Relaxed structures: I4/mmm TiAl3(112) on Ia-3 Gd2O3(110)

6 cells of TiAl3(112) on 2 of Gd2O3(110), with [1-10] along [001]; the film is strained by −0.1% and −0.7% in the plane and +0.2% along its normal. The learned potential PET-MAD placed the film on the substrate, for up to three pairs of terminations. DFT then relaxed up to 6 Å on each side of the interface, with the rest of the substrate held and the rest of the film rigid, and the same atoms of each slab alone.

The interface (108 Al, 80 Gd, 120 O and 36 Ti atoms), relaxed in r2SCAN+rVV10:
344
Lattice="6.1873 8.7502 0 -12.3746 8.7502 0 0 0 44.8" pbc="T T F"
O 0.876 4.303 6.836
O -2.218 13.053 6.836
O -8.52 11.083 6.902
O 0.761 11.083 6.902
Gd -8.03 8.959 7.035
Gd 1.25 8.959 7.035
O -2.565 5.975 7.067
O -6.801 7.079 7.115
O 2.48 7.079 7.115
O -5.659 14.725 7.067
Gd 1.564 2.264 7.21
Gd -4.621 6.597 7.225
Gd 4.66 6.597 7.225
Gd -1.53 11.014 7.21
O -0.645 2.017 7.407
Gd -1.237 4.229 7.372
O -10.089 8.773 7.436
O -0.808 8.773 7.436
O -3.738 10.767 7.407
Gd -4.33 12.979 7.372
Gd -7.53 5.41 8.529
Gd 1.751 5.41 8.529
O -3.969 7.934 8.743
O 5.312 7.934 8.743
O -5.194 5.288 8.806
Gd -1.749 7.345 8.819
O -7.052 9.601 8.818
O 2.229 9.601 8.818
O -8.288 14.038 8.806
Gd -4.843 16.096 8.819
Gd -7.906 11.785 8.911
Gd 1.375 11.785 8.911
O -2.598 3.417 9.041
O -5.691 12.168 9.041
Gd -1.718 1.28 9.142
O 2.132 3.162 9.11
O -0.466 5.474 9.054
Gd -4.812 10.03 9.142
O -0.961 11.912 9.11
O -3.559 14.224 9.054
O -7.184 6.539 10.534
O 2.097 6.539 10.534
O -10.02 8.64 10.454
O -0.739 8.64 10.454
Gd -4.848 6.729 10.579
Gd 4.433 6.729 10.579
O -0.471 2.337 10.712
O -3.565 11.087 10.712
Gd -1.538 4.38 10.793
Gd -7.742 8.751 10.805
Gd 1.539 8.751 10.805
Gd -4.632 13.13 10.793
O -2.618 6.421 10.853
O -5.712 15.171 10.853
Gd -10.624 10.786 11.019
Gd -1.343 10.786 11.019
O -8.28 10.966 11.028
O 1.001 10.966 11.028
O -5.444 8.827 11.111
O 3.837 8.827 11.111
Gd -10.634 7.519 12.393
Gd -1.353 7.519 12.393
O -2.605 3.268 12.464
O -5.177 5.64 12.477
O -5.699 12.018 12.464
O -8.271 14.39 12.477
Gd -1.353 1.368 12.631
O -0.489 5.318 12.559
Gd -7.54 5.743 12.631
Gd 1.741 5.743 12.631
Gd -4.447 10.118 12.631
O -3.582 14.069 12.559
O 2.083 3.5 12.702
O -1.01 12.25 12.702
O -8.425 7.937 12.784
O 0.856 7.937 12.784
O -11.519 9.571 12.797
O -2.238 9.571 12.797
Gd -4.835 3.418 12.868
Gd -7.928 12.169 12.868
O -5.331 8.743 14.206
O 3.95 8.743 14.206
Gd -1.741 4.512 14.287
O -2.355 6.801 14.3
Gd -4.835 13.262 14.287
O -5.448 15.552 14.3
O -8.542 10.623 14.431
O 0.739 10.623 14.431
Gd 1.547 2.188 14.525
Gd -4.641 6.563 14.525
Gd 4.641 6.563 14.525
Gd -1.547 10.938 14.525
O -0.739 2.502 14.619
O -3.833 11.252 14.619
O -3.95 4.383 14.844
O -6.926 6.324 14.75
O 2.355 6.324 14.75
Gd -7.54 8.613 14.763
Gd 1.741 8.613 14.763
O -7.043 13.133 14.844
Gd -1.353 0.957 16.182
Gd -4.447 9.707 16.182
O 2.238 3.554 16.253
O -0.856 5.189 16.266
O -11.365 9.626 16.348
O -2.084 9.626 16.348
O -0.856 12.304 16.253
O -3.95 13.939 16.266
Gd -1.741 7.382 16.419
Gd -7.928 11.757 16.419
Gd 1.353 11.757 16.419
Gd -4.835 16.132 16.419
O -8.792 7.807 16.491
O 0.489 7.807 16.491
O -4.104 7.485 16.573
O 5.177 7.485 16.573
O -6.676 9.857 16.586
O 2.605 9.857 16.586
Gd -7.928 5.606 16.657
Gd 1.353 5.606 16.657
O -3.833 4.3 17.995
O -6.926 13.05 17.995
O -1.01 2.14 18.089
Gd 1.353 2.325 18.076
O -4.104 10.891 18.089
Gd -1.741 11.075 18.076
O -6.676 6.7 18.22
O 2.605 6.7 18.22
Gd -1.547 4.375 18.314
Gd -7.734 8.75 18.314
Gd 1.547 8.75 18.314
Gd -4.641 13.125 18.314
O -8.792 10.8 18.408
O 0.489 10.8 18.408
O -2.084 6.61 18.539
O -5.177 15.36 18.539
O 0.739 4.45 18.633
Gd -4.447 6.426 18.551
O -2.355 13.201 18.633
Gd -7.54 15.176 18.551
Gd -4.439 3.164 19.942
O 0.466 7.629 19.981
O 2.616 9.725 20.048
Gd -7.525 11.892 20.006
O -8.784 7.668 20.1
O -2.051 10.041 20.098
O -11.359 10.066 20.099
Gd -1.371 1.399 20.217
Gd -7.547 5.73 20.231
Gd 1.752 5.752 20.18
O -4.093 7.874 20.233
O 5.195 7.897 20.248
O -6.68 9.692 20.199
Gd -4.42 10.121 20.219
O -5.378 5.21 20.305
O -5.295 12.326 20.341
O -8.429 13.93 20.315
O -2.217 3.617 20.433
Gd -11.043 7.824 20.433
Gd -1.759 7.796 20.42
Gd 1.368 8.907 21.764
O 0.702 11.182 21.773
O 0.882 4.454 21.863
Gd -7.972 8.888 21.919
O -8.61 11.109 21.914
O -2.119 13.15 22.036
O -5.378 15.023 22.009
Gd 1.512 2.221 22.141
O -2.348 6.236 22.053
Gd -4.671 6.524 22.089
O 2.37 6.938 22.098
Gd -7.746 15.285 22.092
O -6.957 6.936 22.24
Gd -1.481 10.895 22.196
O -0.714 2.033 22.294
O -3.734 10.76 22.291
Gd -4.45 12.971 22.349
O -0.836 8.724 22.367
Gd -1.281 4.293 22.463
O -10.182 8.773 22.48
O 2.619 9.785 23.296
O -3.944 8.091 23.445
O -5.937 11.872 23.447
O -5.416 4.968 23.497
O -8.477 13.773 23.488
Gd 1.777 5.502 23.712
O 5.381 7.913 23.68
Gd -7.49 5.483 23.81
Gd -1.86 7.549 23.849
Gd 1.58 11.701 23.825
Gd -4.91 16.135 23.929
Gd -4.917 9.956 24.028
Gd -7.975 11.768 23.974
Gd 4.547 9.886 24.072
O -7.157 9.387 24.225
O 1.507 3.215 24.334
O -2.323 3.417 24.297
O -0.438 5.818 24.263
O -0.438 10.886 24.434
O -3.837 14.107 24.383
Ti 1.069 3.207 26.144
Al -2.144 3.727 26.114
Al -0.515 5.773 26.148
Ti -7.348 9.194 26.124
Ti -4.2 13.652 26.225
Ti -0.324 10.648 26.259
Al 1.197 7.98 26.589
Al -10.088 9.422 26.633
Al -3.044 10.99 26.62
Al -6.036 6.591 26.726
Al -8.769 6.982 26.713
Ti 3.977 7.69 26.739
Al -5.766 11.366 26.739
Al -7.07 13.885 26.717
Al -0.417 0.997 26.836
Al -4.777 3.993 26.79
Al 2.586 5.401 26.762
Ti -3.319 6.24 26.835
Al -1.602 8.29 26.798
Al -4.501 8.721 26.823
Al 2.585 10.153 26.774
Al -1.48 13.15 26.834
Al -8.615 11.616 26.913
Al -5.575 16.011 26.919
Al -0.332 4.119 28.774
Ti -1.903 1.952 28.919
Al -3.144 4.495 28.948
Ti 1.188 6.323 28.925
Al -1.343 11.414 28.933
Al 1.034 1.581 28.974
Al 2.504 3.788 29.016
Ti -6.02 4.892 29.001
Al 4.086 5.973 28.987
Al -1.613 6.659 28.963
Al -4.447 7.059 29.046
Al -7.27 7.425 28.979
Ti -10.124 7.778 29.013
Al 5.583 8.148 29.046
Al 2.748 8.502 28.984
Al -0.051 8.871 28.966
Ti -2.909 9.258 28.984
Al -5.736 9.634 28.99
Al -8.518 9.922 28.965
Al 1.466 11.073 29.014
Al -4.17 11.797 28.953
Ti -7.035 12.17 29.04
Al -2.648 14.007 28.999
Al -5.422 14.297 28.986
Al -0.23 2.424 31.261
Al -3.066 2.783 31.256
Al 1.318 4.61 31.261
Ti -1.519 4.973 31.259
Al -4.355 5.34 31.261
Al -7.19 5.7 31.256
Al 2.864 6.799 31.261
Al 0.028 7.158 31.256
Al -2.807 7.527 31.261
Ti -5.644 7.89 31.259
Al -8.48 8.257 31.261
Al -11.315 8.617 31.256
Al 4.411 8.985 31.261
Ti 1.575 9.348 31.259
Al -1.261 9.716 31.261
Al -4.097 10.075 31.256
Al -6.932 10.444 31.261
Ti -9.769 10.806 31.259
Al 0.286 11.902 31.261
Ti -2.55 12.265 31.259
Al -5.386 12.632 31.261
Al -8.222 12.992 31.256
Al -3.839 14.819 31.261
Ti -6.675 15.182 31.259
Ti -0.116 0.7 33.544
Al 1.431 2.885 33.542
Al -1.405 3.254 33.546
Ti -4.241 3.617 33.544
Ti 2.977 5.075 33.544
Al 0.142 5.442 33.546
Al -2.694 5.802 33.542
Al -5.529 6.17 33.546
Ti -8.366 6.533 33.544
Al 4.524 7.26 33.542
Al 1.689 7.629 33.546
Ti -1.148 7.992 33.544
Al -3.983 8.359 33.546
Al -6.819 8.719 33.542
Al -9.654 9.087 33.546
Al 3.235 9.817 33.546
Al 0.4 10.177 33.542
Al -2.436 10.546 33.546
Ti -5.273 10.908 33.544
Al -8.108 11.276 33.546
Al -0.89 12.734 33.546
Al -3.725 13.094 33.542
Al -6.561 13.462 33.546
Al -5.015 15.651 33.546
Al -1.282 1.522 35.789
Al -2.588 4.087 35.828
Al -5.406 4.438 35.789
Al 1.812 5.897 35.789
Al -1.041 6.275 35.828
Al -6.713 7.003 35.828
Al -9.531 7.355 35.789
Al 0.506 8.462 35.828
Al -2.313 8.813 35.789
Al -5.166 9.192 35.828
Al -10.838 9.92 35.828
Al 2.053 10.65 35.828
Al -3.619 11.379 35.828
Al -6.438 11.73 35.789
Al -9.291 12.109 35.828
Al -2.072 13.567 35.828
Al -7.744 14.295 35.828
Al -6.197 16.484 35.828
Ti 0.24 3.729 35.856
Ti -3.885 6.645 35.856
Ti 3.333 8.104 35.856
Ti -8.01 9.562 35.856
Ti -0.792 11.02 35.856
Ti -4.917 13.937 35.856
Ti -2.46 2.351 38.045
Ti -6.584 5.268 38.045
Ti 0.634 6.726 38.045
Ti -10.709 8.184 38.045
Ti -3.491 9.643 38.045
Ti -7.616 12.559 38.045
Al 0.304 1.998 38.101
Al 1.889 4.242 38.103
Al -3.821 4.915 38.101
Al 3.397 6.373 38.101
Al -2.236 7.159 38.103
Al -7.946 7.831 38.101
Al 4.983 8.617 38.103
Al -0.727 9.29 38.101
Al -6.361 10.076 38.103
Al 0.858 11.534 38.103
Al -4.852 12.207 38.101
Al -3.267 14.451 38.103
Al -1.067 4.649 38.155
Al -5.192 7.566 38.155
Al 2.027 9.025 38.155
Al -9.317 10.483 38.155
Al -2.098 11.941 38.155
Al -6.223 14.858 38.155

The strained slab of I4/mmm TiAl3(112) alone (108 Al and 36 Ti atoms), relaxed in r2SCAN+rVV10:
144
Lattice="6.1873 8.7502 0 -12.3746 8.7502 0 0 0 25.6" pbc="T T F"
Al -0.516 1.054 6.993
Al -4.641 3.97 6.993
Al 2.578 5.429 6.993
Al -8.766 6.888 6.993
Al -1.547 8.346 6.993
Al -5.672 11.262 6.993
Al -1.887 3.713 7.091
Al -0.386 5.835 7.091
Al -6.012 6.629 7.091
Al 1.207 8.088 7.091
Al -4.511 8.752 7.091
Al -10.137 9.546 7.091
Al 2.707 10.21 7.091
Al -2.919 11.004 7.091
Al -8.636 11.669 7.091
Al -1.417 13.127 7.091
Al -7.043 13.921 7.091
Al -5.542 16.044 7.091
Ti 0.891 3.34 7.167
Ti -3.234 6.257 7.168
Ti 3.985 7.715 7.167
Ti -7.359 9.174 7.167
Ti -0.14 10.632 7.167
Ti -4.265 13.549 7.167
Ti -1.804 1.965 9.325
Ti -5.929 4.882 9.325
Ti 1.289 6.34 9.326
Ti -10.054 7.799 9.326
Ti -2.836 9.257 9.325
Ti -6.96 12.174 9.326
Al 1.027 1.611 9.367
Al 2.566 3.789 9.366
Al -0.28 4.169 9.401
Al -3.098 4.528 9.367
Al 4.12 5.987 9.367
Al -1.558 6.706 9.366
Al -4.405 7.086 9.401
Al -7.223 7.445 9.367
Al 5.66 8.164 9.366
Al 2.814 8.544 9.401
Al -0.005 8.903 9.367
Al -5.683 9.623 9.366
Al -8.53 10.002 9.401
Al 1.535 11.081 9.366
Al -1.311 11.461 9.401
Al -4.13 11.82 9.367
Al -2.59 13.998 9.366
Al -5.436 14.377 9.401
Al -0.154 2.442 11.658
Al -2.989 2.802 11.654
Al 1.394 4.629 11.658
Ti -1.443 4.992 11.657
Al -4.279 5.359 11.658
Al -7.114 5.719 11.654
Al 2.94 6.817 11.658
Al 0.104 7.177 11.654
Al -2.731 7.545 11.658
Ti -5.568 7.908 11.657
Al -8.404 8.276 11.658
Al -11.239 8.635 11.654
Al 4.487 9.004 11.658
Ti 1.651 9.367 11.657
Al -1.185 9.734 11.658
Al -4.021 10.094 11.654
Al -6.856 10.462 11.658
Ti -9.693 10.825 11.657
Al 0.362 11.921 11.658
Ti -2.474 12.283 11.657
Al -5.31 12.651 11.658
Al -8.146 13.01 11.654
Al -3.762 14.837 11.658
Ti -6.599 15.2 11.657
Ti -0.04 0.718 13.942
Al 1.507 2.904 13.94
Al -1.329 3.272 13.944
Ti -4.165 3.635 13.942
Ti 3.053 5.093 13.942
Al 0.218 5.461 13.944
Al -2.618 5.821 13.94
Al -5.453 6.189 13.944
Ti -8.29 6.552 13.942
Al 4.601 7.279 13.94
Al 1.765 7.647 13.944
Ti -1.072 8.01 13.942
Al -3.907 8.378 13.944
Al -6.743 8.737 13.94
Al -9.578 9.106 13.944
Al 3.311 9.836 13.944
Al 0.476 10.196 13.94
Al -2.36 10.564 13.944
Ti -5.196 10.927 13.942
Al -8.032 11.294 13.944
Al -0.814 12.753 13.944
Al -3.649 13.112 13.94
Al -6.485 13.481 13.944
Al -4.939 15.669 13.944
Al -1.205 1.54 16.187
Al -2.512 4.105 16.225
Al -5.33 4.457 16.187
Al 1.888 5.915 16.187
Al -0.965 6.294 16.226
Al -6.637 7.022 16.225
Al -9.455 7.373 16.187
Al 0.582 8.48 16.225
Al -2.237 8.832 16.187
Al -5.09 9.211 16.226
Al -10.762 9.939 16.225
Al 2.129 10.669 16.226
Al -3.543 11.397 16.225
Al -6.362 11.749 16.187
Al -9.214 12.127 16.226
Al -1.996 13.586 16.226
Al -7.668 14.314 16.225
Al -6.121 16.502 16.226
Ti 0.316 3.747 16.254
Ti -3.809 6.664 16.254
Ti 3.409 8.122 16.254
Ti -7.934 9.581 16.254
Ti -0.716 11.039 16.254
Ti -4.84 13.956 16.254
Ti -2.383 2.369 18.442
Ti -6.508 5.286 18.442
Ti 0.71 6.745 18.442
Ti -10.633 8.203 18.442
Ti -3.415 9.661 18.442
Ti -7.54 12.578 18.442
Al 0.38 2.017 18.499
Al 1.965 4.261 18.501
Al -3.745 4.933 18.499
Al 3.474 6.392 18.499
Al -2.16 7.178 18.501
Al -7.87 7.85 18.499
Al 5.059 8.636 18.501
Al -0.651 9.308 18.499
Al -6.285 10.094 18.501
Al 0.934 11.553 18.501
Al -4.776 12.225 18.499
Al -3.191 14.469 18.501
Al -0.991 4.668 18.553
Al -5.116 7.585 18.553
Al 2.103 9.043 18.553
Al -9.241 10.501 18.553
Al -2.022 11.96 18.553
Al -6.147 14.877 18.553

The interface (108 Al, 80 Gd, 120 O and 36 Ti atoms), relaxed in r2SCAN+rVV10:
344
Lattice="6.1873 8.7502 0 -12.3746 8.7502 0 0 0 44.8" pbc="T T F"
O -3.78 8.121 6.921
O 5.501 8.121 6.921
O -7.148 9.618 6.882
O 2.133 9.618 6.882
O -5.309 5.198 7
Gd 1.771 5.185 6.954
O -8.402 13.948 7
Gd -1.323 13.935 6.954
O -0.416 5.6 7.112
Gd -7.927 11.725 7.149
Gd 1.354 11.725 7.149
O -3.51 14.35 7.112
O 2.098 3.131 7.226
Gd -1.784 7.336 7.152
O -0.996 11.882 7.226
Gd -4.878 16.086 7.152
O -2.712 3.303 7.288
Gd -4.987 9.948 7.304
Gd 4.294 9.948 7.304
O -5.806 12.053 7.288
Gd -4.83 6.703 8.501
Gd 4.451 6.703 8.501
O -10.045 8.646 8.481
O -0.764 8.646 8.481
O -7.197 6.516 8.623
O 2.084 6.516 8.623
Gd -1.507 4.33 8.738
Gd -4.601 13.081 8.738
O -0.491 2.303 8.774
Gd -7.763 8.736 8.802
Gd 1.518 8.736 8.802
O -3.585 11.053 8.774
O -2.595 6.398 8.909
O -5.688 15.149 8.909
O -5.512 8.861 9.147
O 3.769 8.861 9.147
Gd -10.669 10.774 9.082
Gd -1.388 10.774 9.082
O -8.318 10.929 9.149
O 0.962 10.929 9.149
O -2.601 3.291 10.545
O -5.173 5.671 10.523
Gd -1.333 7.495 10.504
O -5.694 12.041 10.545
O -8.266 14.421 10.523
Gd -4.427 16.245 10.504
O -0.475 5.331 10.634
O -3.569 14.081 10.634
Gd -1.362 1.392 10.711
Gd -7.538 5.739 10.72
Gd 1.743 5.739 10.72
Gd -4.455 10.142 10.711
O 2.074 3.515 10.782
O -1.02 12.266 10.782
Gd -4.825 3.442 10.941
O -8.447 7.917 10.867
O 0.834 7.917 10.867
O -11.51 9.545 10.883
O -2.229 9.545 10.883
Gd -7.919 12.193 10.941
O -5.331 8.743 12.231
O 3.95 8.743 12.231
Gd -1.741 4.512 12.313
O -2.355 6.801 12.325
Gd -4.835 13.262 12.313
O -5.448 15.552 12.325
O -8.542 10.623 12.456
O 0.739 10.623 12.456
Gd 1.547 2.188 12.55
O -0.739 2.502 12.645
Gd -4.641 6.563 12.55
Gd 4.641 6.563 12.55
Gd -1.547 10.938 12.55
O -3.833 11.252 12.645
O -6.926 6.324 12.775
O 2.355 6.324 12.775
Gd -7.54 8.613 12.788
Gd 1.741 8.613 12.788
O -3.95 4.383 12.87
O -7.043 13.133 12.87
Gd -1.353 0.957 14.207
Gd -4.447 9.707 14.207
O 2.238 3.554 14.279
O -0.856 5.189 14.292
O -0.856 12.304 14.279
O -3.95 13.939 14.292
Gd -1.741 7.382 14.445
O -11.365 9.626 14.373
O -2.084 9.626 14.373
Gd -7.928 11.757 14.445
Gd 1.353 11.757 14.445
Gd -4.835 16.132 14.445
O -8.792 7.807 14.517
O 0.489 7.807 14.517
O -4.104 7.485 14.598
O 5.177 7.485 14.598
O -6.676 9.857 14.611
O 2.605 9.857 14.611
Gd -7.928 5.606 14.682
Gd 1.353 5.606 14.682
O -3.833 4.3 16.02
O -6.926 13.05 16.02
O -1.01 2.14 16.114
Gd 1.353 2.325 16.102
O -4.104 10.891 16.114
Gd -1.741 11.075 16.102
O -6.676 6.7 16.245
O 2.605 6.7 16.245
Gd -1.547 4.375 16.339
Gd -7.734 8.75 16.339
Gd 1.547 8.75 16.339
Gd -4.641 13.125 16.339
O -8.792 10.8 16.434
O 0.489 10.8 16.434
Gd -4.447 6.426 16.577
O -2.084 6.61 16.564
Gd -7.54 15.176 16.577
O -5.177 15.36 16.564
O 0.739 4.45 16.659
O -2.355 13.201 16.659
Gd -4.447 3.144 17.996
Gd -7.54 11.894 17.996
O -8.792 7.643 18.068
O 0.489 7.643 18.068
O -11.364 10.015 18.081
O -2.083 10.015 18.081
Gd -1.353 1.368 18.234
Gd -7.54 5.743 18.234
Gd 1.741 5.743 18.234
O -6.676 9.694 18.162
O 2.605 9.693 18.162
Gd -4.447 10.118 18.234
O -4.104 7.875 18.305
O 5.177 7.875 18.305
O -2.238 3.562 18.387
O -5.331 5.196 18.4
O -5.331 12.312 18.387
O -8.425 13.946 18.4
Gd -11.022 7.794 18.471
Gd -1.741 7.794 18.471
O 0.839 4.374 19.807
O -2.232 13.114 19.814
Gd -7.96 8.891 19.894
Gd 1.355 8.887 19.913
O -8.535 11.18 19.932
O 0.757 11.159 19.918
O -5.44 14.966 20.029
O -2.356 6.281 20.076
Gd -4.629 6.574 20.129
Gd -10.823 10.938 20.108
Gd -7.732 15.283 20.113
O -6.9 6.889 20.19
O 2.367 6.884 20.195
Gd -1.55 10.932 20.152
O -3.867 10.659 20.335
Gd -4.436 12.952 20.344
O -0.755 1.937 20.359
Gd -1.354 4.249 20.36
O -10.182 8.726 20.425
O -0.867 8.75 20.399
Gd -7.482 5.377 21.789
Gd 1.751 5.37 21.788
O 5.311 7.865 21.905
O -7.149 9.575 21.903
O -8.276 13.952 21.901
O -5.076 5.238 21.951
O -3.981 7.881 22.047
O 2.287 9.607 21.963
Gd 1.377 11.758 22.046
Gd -4.856 16.042 22.049
O 2.106 3.127 22.131
O -2.611 3.496 22.109
Gd -1.695 7.445 22.07
Gd -7.98 11.732 22.121
O -0.896 11.929 22.141
O -5.735 12.175 22.076
O -0.507 5.522 22.196
O -3.54 14.185 22.22
Gd -1.691 1.226 22.28
Gd -4.893 9.964 22.262
O -0.513 8.913 23.22
O -10.033 8.718 23.315
O -3.376 11.118 23.305
O -6.903 6.818 23.374
O 2.215 6.78 23.427
O -0.461 2.539 23.496
Gd 4.43 6.647 23.633
Gd -4.775 6.575 23.699
Gd -1.509 4.4 23.821
Gd -4.52 12.95 23.767
Gd -7.874 8.714 23.857
Gd 1.532 8.773 23.93
Gd -10.802 10.65 23.887
Gd -1.354 10.757 23.971
O -5.768 14.868 24.06
O -2.37 6.625 24.217
O -8.602 10.913 24.339
O 1.014 11.178 24.27
O 4.37 8.79 24.437
O -5.868 9.834 24.435
Al -5.586 15.051 25.902
Ti -2.06 7.156 26.035
Ti 1.098 11.577 26.121
Ti 5.056 8.874 26.18
Ti -5.928 10.178 26.226
Al -8.787 10.837 26.212
Al -3.538 4.999 26.62
Al -6.268 5.431 26.617
Al -10.431 8.394 26.634
Al 0.751 2.185 26.733
Al -2.236 2.599 26.707
Ti 2.179 4.478 26.721
Al 0.903 6.903 26.673
Al -0.402 9.321 26.715
Al -3.149 9.797 26.663
Al -4.348 12.371 26.748
Al -7.225 12.81 26.66
Ti -2.933 14.634 26.747
Al -0.569 4.738 26.755
Al 4.023 6.461 26.774
Al -4.674 7.635 26.766
Al -7.366 7.9 26.796
Al -1.635 12.087 26.754
Al 2.393 9.216 26.872
Al -7.168 11.076 28.842
Ti -0.549 3.075 28.933
Al -3.365 3.432 28.945
Al -1.838 5.614 28.921
Ti 2.566 7.447 28.898
Al -3.042 8.143 28.896
Ti -8.782 8.923 28.865
Al -11.601 9.287 28.946
Al 4.153 9.608 28.909
Al -4.354 10.702 28.94
Al -10.024 11.466 28.881
Al 0.034 12.527 28.893
Ti -5.668 13.313 28.916
Al -8.495 13.625 28.938
Al -4.14 15.496 28.931
Al -6.921 15.848 28.931
Al 1.024 5.253 28.973
Ti -4.643 5.996 28.971
Al -7.474 6.313 28.963
Al -0.26 7.791 28.954
Al -5.897 8.539 28.968
Al 1.231 10.01 28.991
Ti -1.564 10.378 28.98
Al -2.835 12.927 28.974
Al -0.417 1.361 31.214
Al 1.129 3.55 31.214
Al -1.707 3.909 31.21
Al -4.542 4.278 31.214
Al 2.676 5.736 31.214
Ti -0.16 6.099 31.213
Al -2.996 6.467 31.214
Al -5.832 6.826 31.21
Al -8.667 7.195 31.214
Al 4.222 7.925 31.214
Al 1.387 8.285 31.21
Al -1.449 8.653 31.214
Ti -4.285 9.016 31.213
Al -7.121 9.383 31.214
Al -9.957 9.743 31.21
Ti 2.933 10.474 31.213
Al 0.098 10.842 31.214
Al -2.738 11.201 31.21
Al -5.573 11.57 31.214
Ti -8.41 11.933 31.213
Ti -1.192 13.391 31.213
Al -4.027 13.758 31.214
Al -6.863 14.118 31.21
Ti -5.316 16.308 31.213
Ti 1.242 1.826 33.498
Al -1.593 2.193 33.5
Al 2.79 4.011 33.496
Al -0.046 4.38 33.5
Ti -2.882 4.743 33.498
Al -5.718 5.11 33.5
Ti 4.336 6.201 33.498
Al 1.5 6.568 33.5
Al -1.335 6.928 33.496
Al -4.171 7.297 33.5
Ti -7.007 7.66 33.498
Al -9.843 8.027 33.5
Al 5.883 8.386 33.496
Al 3.048 8.755 33.5
Ti 0.211 9.118 33.498
Al -2.625 9.485 33.5
Al -5.46 9.845 33.496
Al -8.296 10.213 33.5
Al 1.758 11.303 33.496
Al -1.077 11.672 33.5
Ti -3.914 12.034 33.498
Al -6.75 12.402 33.5
Al -2.366 14.22 33.496
Al -5.202 14.588 33.5
Al 0.077 2.648 35.743
Al -4.048 5.564 35.743
Al 3.171 7.023 35.743
Al -8.173 8.481 35.743
Al -0.954 9.939 35.743
Al -5.079 12.856 35.743
Al -2.776 3.026 35.782
Ti 1.598 4.855 35.81
Al -1.229 5.213 35.781
Al -6.901 5.943 35.782
Al 0.318 7.402 35.782
Ti -2.527 7.771 35.81
Al -5.354 8.13 35.781
Al -11.025 8.86 35.782
Ti 4.692 9.23 35.81
Al 1.864 9.588 35.781
Al -3.807 10.318 35.782
Ti -6.652 10.688 35.81
Al -9.479 11.046 35.781
Ti 0.567 12.146 35.81
Al -2.261 12.505 35.781
Al -7.932 13.235 35.782
Ti -3.558 15.063 35.81
Al -6.386 15.421 35.781
Ti -1.101 3.477 37.998
Ti -5.226 6.394 37.998
Ti 1.993 7.852 37.998
Ti -9.351 9.31 37.998
Ti -2.132 10.769 37.998
Ti -6.257 13.685 37.998
Al 0.154 0.993 38.057
Al 1.663 3.124 38.055
Al -3.971 3.91 38.057
Al 3.248 5.368 38.057
Al 0.292 5.776 38.109
Al -2.462 6.041 38.055
Al -8.096 6.827 38.057
Al 4.756 7.499 38.055
Al -0.877 8.285 38.057
Al -3.833 8.692 38.109
Al -6.587 8.958 38.055
Al 3.385 10.151 38.109
Al 0.631 10.416 38.055
Al -5.002 11.202 38.057
Al -7.958 11.609 38.109
Al -0.74 13.067 38.109
Al -3.494 13.333 38.055
Al -4.864 15.984 38.109
